Relaxed point defects in CdMg15O16 (Im-3m)

Each is one defect in a periodic cell, named by the atoms that it adds and removes. Nearby atoms may have rearranged, and its site needn't be the most stable one. Unless it was free, the lattice is the bulk crystal's, which may come from another functional.

O in place of one Cd atom (Cd3Mg60O65, charge -4), loosely relaxed in r2SCAN:
128
Lattice="-8.4937 -8.4937 0 -8.4937 0 -8.4937 0 -8.4937 -8.4937" pbc="T T T"
O -12.738 -12.739 -14.983
O -14.852 -14.855 -14.852
O -10.612 -10.612 -14.856
Mg -8.493 -6.44 -14.932
O -8.48 -8.483 -14.69
Mg -10.595 -10.599 -12.769
Mg -6.386 -10.597 -12.756
Mg -8.494 -8.497 -12.755
Mg -10.593 -6.384 -12.753
O -12.737 -14.984 -12.738
O -14.982 -12.737 -12.739
Cd -12.746 -12.747 -12.746
O -10.512 -12.739 -12.736
O -8.495 -10.628 -12.74
O -12.734 -10.514 -12.734
O -10.626 -8.498 -12.74
O -6.368 -8.495 -12.737
O -8.492 -6.37 -12.737
Mg -6.399 -6.399 -12.75
O -8.509 -8.51 -10.755
Mg -8.499 -10.665 -10.663
Mg -10.662 -8.5 -10.663
Mg -6.36 -8.501 -10.666
Mg -8.501 -6.358 -10.665
O -10.611 -14.861 -10.612
Mg -10.593 -12.774 -10.594
Mg -6.386 -12.758 -10.595
O -8.495 -12.743 -10.627
O -14.853 -10.612 -10.611
Mg -12.767 -10.599 -10.596
O -10.618 -10.621 -10.619
O -6.387 -10.624 -10.624
Mg -4.204 -10.578 -10.574
O -12.738 -8.496 -10.627
O -4.3 -8.496 -10.623
Mg -12.752 -6.383 -10.595
O -10.622 -6.388 -10.622
O -6.388 -6.389 -10.634
Mg -4.227 -6.42 -10.568
O -8.495 -4.307 -10.623
Mg -10.57 -4.197 -10.572
Mg -6.425 -4.222 -10.571
O -12.734 -12.737 -10.512
Mg -10.391 -16.97 -10.383
Mg -16.962 -10.328 -10.349
O -8.477 -14.69 -8.478
Mg -8.495 -12.757 -8.496
O -10.626 -12.742 -8.496
O -6.368 -12.739 -8.494
O -8.508 -10.755 -8.51
Mg -10.661 -10.664 -8.5
Mg -6.361 -10.668 -8.501
O -12.737 -10.628 -8.495
O -4.307 -10.623 -8.496
Mg -1.873 -10.338 -8.47
O -14.689 -8.484 -8.482
Mg -12.755 -8.496 -8.495
O -10.755 -8.508 -8.509
Cd -8.533 -8.527 -8.531
O -6.324 -8.508 -8.509
Mg -4.382 -8.501 -8.499
Mg -2.048 -6.454 -8.466
Mg -14.932 -6.441 -8.494
O -12.738 -6.369 -8.493
Mg -10.665 -6.357 -8.501
Mg -6.359 -6.351 -8.502
O -8.509 -6.312 -8.506
O -4.338 -6.317 -8.507
Mg -8.501 -4.359 -8.502
O -10.623 -4.303 -8.496
O -6.321 -4.325 -8.504
Mg -4.265 -4.27 -8.497
Mg -6.431 -2.063 -8.467
O -2.607 -8.29 -8.265
O -8.294 -2.569 -8.303
O -4.242 -4.244 -6.483
Mg -10.594 -12.758 -6.386
Mg -6.399 -12.75 -6.399
O -8.493 -12.738 -6.369
Mg -8.501 -10.667 -6.361
Mg -12.754 -10.597 -6.385
O -10.623 -10.623 -6.388
O -6.389 -10.636 -6.389
Mg -4.227 -10.568 -6.422
O -12.737 -8.495 -6.368
Mg -10.665 -8.501 -6.358
Mg -6.357 -8.502 -6.354
Mg -2.06 -8.467 -6.427
Mg -12.75 -6.399 -6.399
O -10.634 -6.388 -6.387
Mg -8.502 -6.351 -6.357
O -6.384 -6.381 -6.383
Mg -4.237 -6.427 -6.425
Mg -10.571 -4.223 -6.423
Mg -6.42 -4.241 -6.42
Mg -8.467 -2.06 -6.441
Mg -6.441 -0.002 -6.442
O -8.509 -8.506 -6.319
O -4.339 -8.507 -6.312
O -2.121 -6.328 -6.325
O -8.505 -4.324 -6.322
O -6.328 -2.125 -6.33
Mg -8.498 -8.502 -4.374
O -8.497 -10.623 -4.31
O -10.622 -8.497 -4.298
O -6.313 -8.505 -4.335
Mg -4.266 -8.498 -4.268
O -8.505 -6.321 -4.333
Mg -8.496 -4.269 -4.266
O -2.006 -4.252 -4.251
O -4.253 -2.008 -4.253
Mg -10.572 -10.578 -4.202
Mg -6.423 -10.568 -4.225
O -4.24 -6.483 -4.242
Mg -10.569 -6.421 -4.226
Mg -6.422 -6.424 -4.239
O -6.482 -4.243 -4.243
Cd -4.244 -4.248 -4.246
Mg -0.003 -4.222 -4.223
Mg -4.226 -0.005 -4.226
O -8.268 -8.302 -2.594
O -2.179 -2.174 -2.178
Mg -6.42 -8.467 -2.064
O -6.325 -6.329 -2.123
Mg -8.466 -6.458 -2.049
O -4.251 -4.251 -2.007
O -0.623 -0.561 -0.605
Mg -4.224 -4.223 -0.004

O in place of one Cd atom (Cd3Mg60O65, charge -1, atomic moments summing to 0.9 μB), loosely relaxed in r2SCAN:
128
Lattice="-8.4937 -8.4937 0 -8.4937 0 -8.4937 0 -8.4937 -8.4937" pbc="T T T"
Mg -12.749 -12.75 -16.976
Mg -10.593 -10.595 -16.976
O -12.745 -12.744 -14.969
O -14.865 -14.866 -14.86
O -10.628 -10.629 -14.855
Mg -8.501 -10.556 -14.907
Mg -10.556 -8.501 -14.906
O -8.503 -8.502 -14.742
Mg -8.495 -12.726 -12.751
Mg -6.405 -10.59 -12.758
Mg -12.726 -8.496 -12.75
Mg -8.496 -8.497 -12.762
Mg -4.276 -8.5 -12.75
Mg -10.59 -6.405 -12.759
Mg -6.406 -6.406 -12.755
O -12.738 -14.988 -12.728
O -10.505 -12.751 -12.729
O -14.988 -12.738 -12.728
Cd -12.748 -12.748 -12.739
Mg -10.596 -10.596 -12.748
O -8.502 -10.622 -12.741
O -12.752 -10.505 -12.728
O -10.622 -8.501 -12.741
O -6.376 -8.497 -12.74
O -8.498 -6.376 -12.74
Mg -8.5 -4.277 -12.75
O -8.5 -8.5 -10.737
O -10.61 -14.887 -10.609
Mg -8.471 -14.754 -10.557
Mg -10.605 -12.743 -10.583
O -8.496 -12.716 -10.621
Mg -6.379 -12.738 -10.586
O -14.889 -10.61 -10.608
Mg -12.744 -10.603 -10.583
O -10.62 -10.62 -10.614
Mg -8.497 -10.64 -10.643
O -6.376 -10.62 -10.613
Mg -4.262 -10.617 -10.588
Mg -14.759 -8.47 -10.557
O -12.718 -8.495 -10.621
Mg -10.64 -8.497 -10.643
Mg -6.363 -8.501 -10.645
O -4.278 -8.504 -10.613
Mg -2.238 -8.522 -10.563
Mg -12.738 -6.379 -10.586
O -10.62 -6.377 -10.613
Mg -8.5 -6.363 -10.645
O -6.377 -6.378 -10.614
Mg -4.252 -6.391 -10.585
Mg -10.618 -4.263 -10.588
O -8.505 -4.279 -10.613
Mg -6.393 -4.253 -10.584
Mg -8.523 -2.242 -10.561
O -12.747 -12.745 -10.498
Mg -10.551 -14.921 -8.493
O -8.492 -14.71 -8.506
O -10.622 -12.736 -8.494
Mg -8.492 -12.741 -8.471
O -6.368 -12.732 -8.486
O -8.498 -10.735 -8.486
O -12.737 -10.622 -8.493
Mg -10.644 -10.643 -8.488
Mg -6.356 -10.647 -8.483
O -4.261 -10.623 -8.487
Mg -14.924 -10.55 -8.491
O -14.71 -8.491 -8.506
Mg -12.742 -8.493 -8.471
O -10.734 -8.497 -8.486
Cd -8.503 -8.504 -8.498
O -6.272 -8.501 -8.487
Mg -4.28 -8.498 -8.475
O -2.309 -8.505 -8.467
O -12.733 -6.369 -8.486
Mg -10.648 -6.356 -8.483
Mg -6.353 -6.353 -8.489
O -4.258 -6.376 -8.496
O -8.502 -6.275 -8.487
O -10.623 -4.261 -8.487
Mg -8.497 -4.283 -8.474
O -6.374 -4.259 -8.496
Mg -4.249 -4.249 -8.488
O -8.506 -2.315 -8.463
O -4.25 -4.249 -6.485
Mg -10.595 -12.76 -6.397
Mg -6.401 -12.758 -6.392
O -8.497 -12.731 -6.355
Mg -12.76 -10.594 -6.397
O -10.616 -10.616 -6.357
O -6.381 -10.616 -6.353
Mg -4.242 -10.597 -6.388
O -12.733 -8.496 -6.355
O -4.257 -8.499 -6.365
Mg -12.757 -6.401 -6.392
O -10.615 -6.382 -6.354
O -6.376 -6.378 -6.369
Mg -4.235 -6.399 -6.4
O -2.127 -6.374 -6.373
Mg -0.003 -6.446 -6.447
O -8.5 -4.258 -6.364
Mg -10.598 -4.243 -6.388
Mg -6.399 -4.236 -6.4
O -6.373 -2.129 -6.373
Mg -6.447 -0.004 -6.447
Mg -8.498 -10.648 -6.343
Mg -10.65 -8.498 -6.343
O -8.503 -8.502 -6.261
Mg -6.349 -8.496 -6.343
Mg -8.495 -6.349 -6.343
Mg -8.497 -8.497 -4.299
O -4.241 -6.49 -4.252
O -6.489 -4.24 -4.252
O -8.508 -10.596 -4.196
Mg -6.401 -10.59 -4.219
O -10.597 -8.507 -4.197
O -6.371 -8.49 -4.239
Mg -10.591 -6.4 -4.22
O -8.49 -6.37 -4.24
Mg -6.389 -6.388 -4.234
Cd -4.253 -4.254 -4.25
O -2.012 -4.257 -4.248
Mg -2.118 -2.117 -4.231
O -4.257 -2.012 -4.247
O -8.27 -8.257 -2.333
O -6.33 -6.33 -2.129
O -2.163 -2.164 -2.134
O -4.248 -4.247 -2.003
O -8.848 -8.859 -1.163
Mg -6.433 -6.432 -0.002

O in place of one Cd atom (Cd3Mg60O65, charge -3, atomic moments summing to 0.9 μB), loosely relaxed in r2SCAN:
128
Lattice="-8.4937 -8.4937 0 -8.4937 0 -8.4937 0 -8.4937 -8.4937" pbc="T T T"
O -12.738 -12.741 -14.979
O -14.853 -14.866 -14.853
Mg -8.492 -6.434 -14.914
O -10.608 -10.634 -14.815
Mg -10.574 -8.497 -14.772
O -8.493 -8.502 -14.702
Mg -6.4 -10.609 -12.751
Mg -6.4 -6.391 -12.754
O -12.746 -14.989 -12.748
O -10.502 -12.755 -12.738
O -14.979 -12.739 -12.738
Cd -12.743 -12.746 -12.743
Mg -10.587 -10.625 -12.735
O -8.49 -10.632 -12.725
O -12.725 -10.517 -12.722
O -10.617 -8.501 -12.71
Mg -8.483 -8.5 -12.743
O -6.372 -8.5 -12.737
Mg -10.584 -6.374 -12.731
O -8.487 -6.37 -12.73
O -10.649 -14.875 -10.652
O -8.497 -8.501 -10.74
Mg -6.363 -8.499 -10.651
Mg -10.574 -12.802 -10.574
Mg -6.413 -12.785 -10.584
O -8.496 -12.743 -10.616
Mg -8.495 -10.665 -10.643
O -14.818 -10.633 -10.608
Mg -12.737 -10.623 -10.586
O -10.611 -10.628 -10.611
O -6.381 -10.624 -10.622
Mg -4.247 -10.616 -10.575
Mg -14.78 -8.496 -10.576
O -12.713 -8.5 -10.617
Mg -10.643 -8.501 -10.643
O -4.277 -8.498 -10.628
Mg -12.732 -6.374 -10.585
O -10.61 -6.378 -10.609
O -6.379 -6.376 -10.624
Mg -4.25 -6.381 -10.577
Mg -8.495 -6.337 -10.645
O -8.495 -4.267 -10.615
Mg -10.569 -4.199 -10.569
Mg -6.419 -4.212 -10.585
O -12.738 -12.753 -10.502
Mg -8.5 -12.765 -8.5
O -10.615 -12.74 -8.497
O -6.361 -12.741 -8.492
Mg -4.228 -12.715 -8.492
Mg -10.643 -10.664 -8.496
O -8.497 -10.746 -8.499
Mg -6.36 -10.668 -8.494
O -12.725 -10.632 -8.49
O -4.304 -10.625 -8.503
Mg -1.941 -10.323 -8.501
O -14.703 -8.502 -8.494
Mg -12.744 -8.5 -8.484
O -10.74 -8.499 -8.497
Cd -8.515 -8.502 -8.515
O -6.304 -8.502 -8.507
Mg -4.351 -8.5 -8.465
Mg -1.959 -6.648 -8.495
Mg -14.914 -6.434 -8.493
O -12.732 -6.37 -8.488
O -4.308 -6.372 -8.503
Mg -10.646 -6.336 -8.495
O -8.5 -6.262 -8.498
Mg -6.365 -6.335 -8.495
O -10.616 -4.268 -8.495
O -6.361 -4.261 -8.493
Mg -4.232 -4.285 -8.493
Mg -8.503 -4.242 -8.502
Mg -6.414 -2.076 -8.488
O -8.447 -14.696 -8.449
O -8.438 -2.313 -8.439
O -2.54 -8.489 -8.118
O -4.244 -4.259 -6.485
Mg -6.453 -0.008 -6.453
Mg -10.583 -12.786 -6.415
Mg -6.399 -12.751 -6.4
O -8.492 -12.741 -6.362
Mg -8.494 -10.667 -6.361
Mg -12.751 -10.61 -6.401
O -10.622 -10.623 -6.382
O -6.384 -10.633 -6.383
Mg -4.224 -10.572 -6.413
O -12.737 -8.501 -6.373
Mg -10.651 -8.499 -6.364
Mg -12.754 -6.391 -6.401
O -10.624 -6.376 -6.379
O -6.384 -6.366 -6.384
Mg -4.226 -6.428 -6.411
Mg -8.495 -6.334 -6.365
O -8.493 -4.26 -6.361
Mg -10.585 -4.211 -6.419
Mg -6.399 -4.249 -6.399
Mg -8.488 -2.076 -6.414
O -6.355 -2.135 -6.356
O -8.506 -8.501 -6.304
Mg -6.35 -8.501 -6.349
O -4.334 -8.5 -6.293
O -2.116 -6.36 -6.316
O -8.503 -10.625 -4.304
O -10.628 -8.499 -4.281
Mg -8.463 -8.5 -4.35
O -6.298 -8.499 -4.329
Mg -4.257 -8.501 -4.254
Mg -10.576 -6.38 -4.252
O -8.501 -6.37 -4.307
O -4.256 -2.013 -4.255
Mg -4.287 -0.008 -4.288
Mg -8.492 -12.716 -4.228
Mg -10.576 -10.617 -4.249
Mg -6.413 -10.573 -4.225
O -4.228 -6.484 -4.229
Mg -6.409 -6.425 -4.228
Mg -8.492 -4.284 -4.233
O -6.484 -4.257 -4.245
Cd -4.246 -4.256 -4.247
O -2.007 -4.246 -4.244
O -8.134 -8.486 -2.533
Mg -10.728 -8.494 -2.243
O -2.16 -2.129 -2.162
O -6.317 -6.359 -2.119
Mg -8.493 -6.634 -1.967
O -4.243 -4.244 -2.007
Mg -8.502 -10.327 -1.943
O -0.908 -0.032 -0.893

Mg in place of one O atom (Cd4Mg61O63, charge +2), relaxed in r2SCAN:
128
Lattice="-8.4937 -8.4937 0 -8.4937 0 -8.4937 0 -8.4937 -8.4937" pbc="T T T"
O -12.752 -12.725 -14.975
O -14.868 -14.862 -14.86
Mg -12.76 -14.814 -14.816
O -10.624 -10.619 -14.846
Mg -8.559 -10.624 -14.786
O -8.499 -8.496 -14.731
Mg -6.38 -8.48 -14.702
Mg -10.593 -10.586 -12.753
O -12.75 -14.972 -12.727
O -14.987 -12.723 -12.725
Cd -12.751 -12.747 -12.749
O -10.518 -12.732 -12.732
Mg -8.514 -12.73 -12.731
O -8.511 -10.612 -12.72
Mg -6.4 -10.599 -12.701
O -12.755 -10.487 -12.736
O -10.638 -8.49 -12.716
Mg -8.507 -8.483 -12.718
O -6.37 -8.489 -12.703
Mg -4.235 -8.486 -12.698
Mg -10.602 -6.385 -12.74
O -8.498 -6.366 -12.733
Mg -6.403 -6.38 -12.71
Mg -12.635 -10.723 -10.727
O -8.499 -8.491 -10.727
O -10.625 -14.843 -10.619
Mg -8.56 -14.783 -10.624
Mg -10.591 -12.749 -10.588
O -8.509 -12.719 -10.613
Mg -6.399 -12.701 -10.601
O -14.871 -10.59 -10.596
O -10.635 -10.603 -10.606
Mg -8.494 -10.626 -10.626
O -6.37 -10.609 -10.61
Mg -4.235 -10.588 -10.59
Mg -10.606 -8.482 -10.634
Mg -6.335 -8.493 -10.625
O -4.223 -8.492 -10.606
Mg -2.116 -8.488 -10.6
O -10.642 -6.379 -10.604
Mg -8.494 -6.36 -10.639
O -6.368 -6.376 -10.607
Mg -4.237 -6.401 -10.588
Mg -6.405 -4.286 -10.602
Mg -10.611 -4.236 -10.604
O -8.496 -4.248 -10.606
O -12.753 -12.732 -10.488
O -12.863 -8.488 -10.532
Mg -14.106 -9.353 -9.363
O -8.498 -14.73 -8.497
Mg -6.38 -14.702 -8.48
O -10.641 -12.713 -8.491
Mg -8.507 -12.718 -8.484
O -6.368 -12.703 -8.491
Mg -4.235 -12.699 -8.488
O -8.497 -10.727 -8.492
Mg -10.604 -10.631 -8.484
Mg -6.335 -10.623 -8.495
O -4.223 -10.607 -8.494
Mg -2.115 -10.598 -8.489
O -12.865 -10.516 -8.489
Cd -16.573 -8.489 -8.49
O -10.644 -8.489 -8.491
Cd -8.438 -8.499 -8.5
O -6.218 -8.493 -8.494
Mg -4.192 -8.497 -8.497
O -2.125 -8.493 -8.495
O -12.765 -6.35 -8.469
Mg -6.338 -6.39 -8.491
O -4.22 -6.386 -8.492
Mg -2.102 -6.389 -8.486
Mg -10.583 -6.301 -8.496
O -8.508 -6.268 -8.493
O -6.378 -4.365 -8.475
O -10.63 -4.25 -8.49
Mg -8.575 -4.304 -8.498
Mg -4.234 -4.311 -8.485
O -8.538 -2.287 -8.464
Mg -12.453 -8.255 -8.246
Mg -6.616 -2.534 -8.2
O -4.271 -4.23 -6.49
Mg -10.602 -12.739 -6.386
O -8.499 -12.731 -6.367
Mg -6.403 -12.711 -6.381
O -10.644 -10.601 -6.38
Mg -8.494 -10.638 -6.362
O -6.368 -10.61 -6.378
Mg -4.237 -10.586 -6.402
Mg -6.337 -8.493 -6.392
O -4.22 -8.49 -6.387
Mg -2.103 -8.486 -6.391
O -10.636 -6.373 -6.373
Mg -8.506 -6.357 -6.358
O -6.367 -6.376 -6.377
Mg -4.223 -6.401 -6.402
O -2.124 -6.36 -6.362
O -8.496 -4.252 -6.367
Mg -10.611 -4.236 -6.38
Mg -4.263 -2.103 -6.351
O -12.764 -8.468 -6.344
Mg -10.581 -8.494 -6.3
O -8.506 -8.493 -6.271
Mg -0.014 -6.346 -6.347
Mg -6.393 -4.328 -6.309
O -6.399 -2.147 -6.307
O -6.378 -8.473 -4.37
Mg -6.406 -10.601 -4.289
O -10.63 -8.489 -4.251
Mg -8.577 -8.496 -4.308
Mg -4.233 -8.484 -4.311
O -8.495 -6.366 -4.252
Mg -6.393 -6.306 -4.331
Mg -10.611 -10.603 -4.235
O -8.498 -10.604 -4.249
O -4.27 -6.488 -4.233
Mg -10.61 -6.378 -4.237
O -6.497 -4.239 -4.242
Cd -4.241 -4.238 -4.237
O -2.014 -4.244 -4.245
Mg -0.011 -4.244 -4.245
O -4.257 -1.999 -4.245
Mg -6.624 -8.195 -2.543
O -8.541 -8.462 -2.29
Mg -4.262 -6.352 -2.104
O -6.399 -6.306 -2.147
O -2.12 -2.126 -2.127
Mg -0.032 -2.141 -2.142
O -4.256 -4.244 -1.999

Mg in place of one O atom (Cd4Mg61O63, charge +4), relaxed in r2SCAN:
128
Lattice="-8.4937 -8.4937 0 -8.4937 0 -8.4937 0 -8.4937 -8.4937" pbc="T T T"
Mg -10.632 -10.633 -16.968
Cd -8.507 -8.483 -16.9
O -12.743 -12.735 -14.993
O -10.628 -10.59 -14.867
O -14.85 -14.853 -14.837
Mg -8.553 -10.727 -14.808
O -8.201 -8.504 -14.378
Mg -7.379 -9.513 -12.753
O -12.853 -15.041 -12.743
Mg -14.878 -14.623 -12.743
O -10.533 -12.81 -12.743
O -14.964 -12.659 -12.743
Cd -12.727 -12.749 -12.743
O -8.672 -10.821 -12.742
Mg -10.668 -10.638 -12.742
O -12.756 -10.512 -12.743
O -10.79 -8.47 -12.741
Mg -9.029 -7.954 -12.743
O -8.477 -6.169 -12.743
O -8.179 -8.509 -11.123
O -6.36 -10.451 -11.011
Mg -8.547 -10.727 -10.678
O -4.24 -8.482 -10.654
O -10.587 -6.392 -10.669
Mg -12.719 -14.858 -10.594
O -10.618 -14.874 -10.607
Mg -10.61 -12.766 -10.598
O -8.478 -12.775 -10.611
Mg -14.864 -12.685 -10.579
O -14.865 -10.605 -10.608
Mg -12.764 -10.609 -10.606
O -10.629 -10.589 -10.618
O -12.791 -8.499 -10.603
Mg -10.802 -8.506 -10.63
Mg -12.779 -6.41 -10.586
O -6.355 -6.358 -10.648
Mg -8.453 -6.231 -10.633
Mg -10.558 -4.199 -10.572
O -8.471 -4.19 -10.589
O -12.745 -12.734 -10.493
Mg -6.251 -8.42 -10.446
O -8.443 -10.695 -8.601
Mg -14.839 -10.632 -8.568
Cd -8.506 -8.483 -8.585
O -8.481 -6.268 -8.552
Mg -10.635 -14.83 -8.482
Mg -6.347 -14.817 -8.51
Mg -12.734 -12.728 -8.479
O -10.612 -12.73 -8.49
Mg -8.49 -12.725 -8.511
O -6.365 -12.709 -8.534
O -12.765 -10.6 -8.46
Mg -10.633 -10.632 -8.517
O -4.269 -10.601 -8.531
O -14.757 -8.511 -8.491
Mg -12.731 -8.489 -8.518
O -10.719 -8.482 -8.549
O -6.263 -8.51 -8.501
Mg -4.237 -8.489 -8.472
O -12.743 -6.369 -8.505
O -4.249 -6.369 -8.485
Mg -10.634 -6.337 -8.51
Mg -6.346 -6.326 -8.481
O -10.61 -4.238 -8.502
Mg -8.489 -4.232 -8.48
O -6.364 -4.215 -8.456
O -8.482 -14.761 -8.441
Mg -6.345 -10.633 -8.432
O -2.225 -8.482 -8.443
O -8.439 -2.202 -8.39
Mg -14.746 -8.415 -6.547
O -4.275 -4.208 -6.451
Mg -8.456 -14.726 -6.36
Mg -10.559 -12.692 -6.419
O -8.471 -12.684 -6.404
Mg -6.371 -12.684 -6.414
Mg -12.655 -10.565 -6.396
O -10.58 -10.589 -6.41
Mg -8.475 -10.596 -6.368
O -6.371 -10.606 -6.386
Mg -4.269 -10.609 -6.388
Mg -10.573 -8.478 -6.388
Mg -6.375 -8.498 -6.364
O -4.296 -8.499 -6.388
Mg -2.303 -8.506 -6.361
Mg -12.719 -6.365 -6.397
O -10.617 -6.38 -6.385
Mg -8.496 -6.384 -6.365
O -6.377 -6.403 -6.401
Mg -4.284 -6.411 -6.406
Mg -6.404 -4.37 -6.399
Mg -10.609 -4.273 -6.393
O -8.475 -4.281 -6.379
O -12.731 -8.48 -6.34
O -8.483 -8.491 -6.307
O -2.097 -6.388 -6.323
O -6.363 -1.933 -5.95
O -6.454 -4.44 -4.25
Mg -8.473 -12.629 -4.25
Mg -10.511 -10.579 -4.249
O -8.473 -10.582 -4.249
Mg -6.383 -10.579 -4.25
Mg -12.481 -8.489 -4.249
O -10.54 -8.473 -4.249
Mg -8.472 -8.49 -4.249
O -6.386 -8.503 -4.249
Mg -4.327 -8.514 -4.25
Mg -6.405 -6.456 -4.248
O -4.281 -6.518 -4.248
Mg -10.546 -6.389 -4.249
O -8.489 -6.399 -4.249
Mg -2.247 -6.233 -4.249
Cd -4.107 -4.366 -4.25
Mg -8.511 -4.334 -4.248
O -1.963 -4.194 -4.249
Mg -5.846 -2.683 -4.24
O -4.068 -2.001 -4.246
O -8.483 -8.491 -2.191
Mg -8.475 -10.596 -2.131
Mg -10.573 -8.478 -2.11
Mg -6.375 -8.496 -2.134
Mg -8.495 -6.383 -2.131
O -6.377 -6.4 -2.097
Mg -6.405 -4.364 -2.096
Mg -4.159 -2.075 -2.097
O -2.085 -2.096 -2.088
O -4.272 -4.213 -2.047
Mg -4.24 -4.235 -0.019

Mg in place of one O atom (Cd4Mg61O63, charge +3, atomic moments summing to 0.5 μB), loosely relaxed in r2SCAN:
128
Lattice="-8.4937 -8.4937 0 -8.4937 0 -8.4937 0 -8.4937 -8.4937" pbc="T T T"
O -12.749 -12.73 -14.975
O -14.872 -14.882 -14.883
O -10.617 -10.614 -14.851
Mg -12.757 -14.82 -14.822
Mg -8.548 -10.634 -14.777
O -8.472 -8.494 -14.748
Mg -6.38 -8.474 -14.654
O -12.748 -14.973 -12.731
O -14.982 -12.72 -12.723
Cd -12.745 -12.744 -12.746
O -10.513 -12.732 -12.732
Mg -8.51 -12.728 -12.73
Mg -10.595 -10.591 -12.746
O -8.508 -10.608 -12.721
Mg -6.396 -10.599 -12.695
O -12.759 -10.483 -12.724
O -10.638 -8.49 -12.717
Mg -8.502 -8.484 -12.713
O -6.367 -8.488 -12.688
Mg -4.233 -8.486 -12.696
Mg -10.601 -6.382 -12.737
O -8.495 -6.369 -12.733
Mg -6.398 -6.377 -12.703
Mg -12.656 -10.706 -10.708
O -8.493 -8.492 -10.727
O -10.617 -14.85 -10.615
Mg -8.549 -14.775 -10.635
Mg -10.595 -12.744 -10.592
O -8.508 -12.719 -10.61
Mg -6.396 -12.694 -10.601
O -14.892 -10.565 -10.567
O -10.647 -10.595 -10.597
Mg -8.489 -10.625 -10.626
O -6.367 -10.609 -10.61
Mg -4.237 -10.589 -10.59
Mg -10.579 -8.483 -10.633
Mg -6.331 -8.496 -10.622
O -4.218 -8.493 -10.608
Mg -2.131 -8.489 -10.621
O -10.646 -6.385 -10.601
Mg -8.49 -6.363 -10.637
O -6.366 -6.381 -10.612
Mg -4.24 -6.403 -10.592
Mg -6.403 -4.301 -10.603
Mg -10.608 -4.238 -10.607
O -8.492 -4.247 -10.603
O -12.759 -12.721 -10.484
O -12.928 -8.471 -10.492
Mg -14.168 -9.331 -9.338
O -8.473 -14.747 -8.495
Mg -6.38 -14.654 -8.475
O -10.639 -12.714 -8.491
Mg -8.502 -12.712 -8.486
O -6.367 -12.688 -8.49
Mg -4.233 -12.695 -8.488
O -8.492 -10.726 -8.493
Mg -10.577 -10.631 -8.484
Mg -6.331 -10.621 -8.497
O -4.218 -10.607 -8.494
Mg -2.13 -10.619 -8.49
O -12.931 -10.483 -8.472
Cd -16.856 -8.487 -8.487
O -10.629 -8.497 -8.499
Cd -8.427 -8.499 -8.501
O -6.218 -8.498 -8.498
Mg -4.202 -8.499 -8.5
O -2.146 -8.494 -8.496
O -12.782 -6.366 -8.469
Mg -6.338 -6.405 -8.498
O -4.217 -6.391 -8.495
Mg -2.125 -6.366 -8.488
Mg -10.574 -6.3 -8.495
O -8.507 -6.271 -8.495
O -6.372 -4.398 -8.478
Mg -8.564 -4.308 -8.5
Mg -4.233 -4.332 -8.487
O -10.62 -4.243 -8.49
O -8.482 -2.256 -8.466
Mg -12.427 -8.269 -8.266
Mg -6.568 -2.591 -8.197
O -4.275 -4.226 -6.494
Mg -10.602 -12.736 -6.383
O -8.496 -12.732 -6.371
Mg -6.398 -12.702 -6.379
O -10.646 -10.6 -6.386
Mg -8.49 -10.635 -6.364
O -6.366 -10.611 -6.382
Mg -4.24 -10.591 -6.404
O -12.781 -8.467 -6.364
Mg -6.337 -8.497 -6.406
O -4.216 -8.494 -6.392
Mg -2.124 -8.487 -6.367
O -10.633 -6.375 -6.376
Mg -8.503 -6.361 -6.363
O -6.365 -6.382 -6.384
Mg -4.226 -6.405 -6.406
O -2.121 -6.365 -6.366
Mg -10.607 -4.239 -6.377
O -8.486 -4.247 -6.373
Mg -10.573 -8.494 -6.301
O -8.506 -8.493 -6.273
Mg -0.011 -6.332 -6.333
Mg -6.39 -4.347 -6.304
O -6.402 -2.115 -6.325
Mg -4.26 -2.099 -6.343
O -6.373 -8.476 -4.4
Mg -6.389 -6.302 -4.35
Mg -6.403 -10.601 -4.303
Mg -8.565 -8.498 -4.311
Mg -4.233 -8.485 -4.331
Mg -10.608 -10.606 -4.239
O -8.493 -10.602 -4.248
O -10.62 -8.49 -4.245
O -4.275 -6.492 -4.228
Mg -10.607 -6.376 -4.24
O -8.486 -6.372 -4.248
O -6.491 -4.24 -4.243
Cd -4.236 -4.237 -4.239
O -2.011 -4.245 -4.245
Mg -0.008 -4.245 -4.246
O -4.255 -1.998 -4.246
Mg -6.573 -8.193 -2.595
O -8.484 -8.464 -2.257
Mg -0.024 -2.155 -2.156
O -6.402 -6.324 -2.116
Mg -4.26 -6.343 -2.1
O -2.108 -2.12 -2.121
O -4.254 -4.245 -1.999
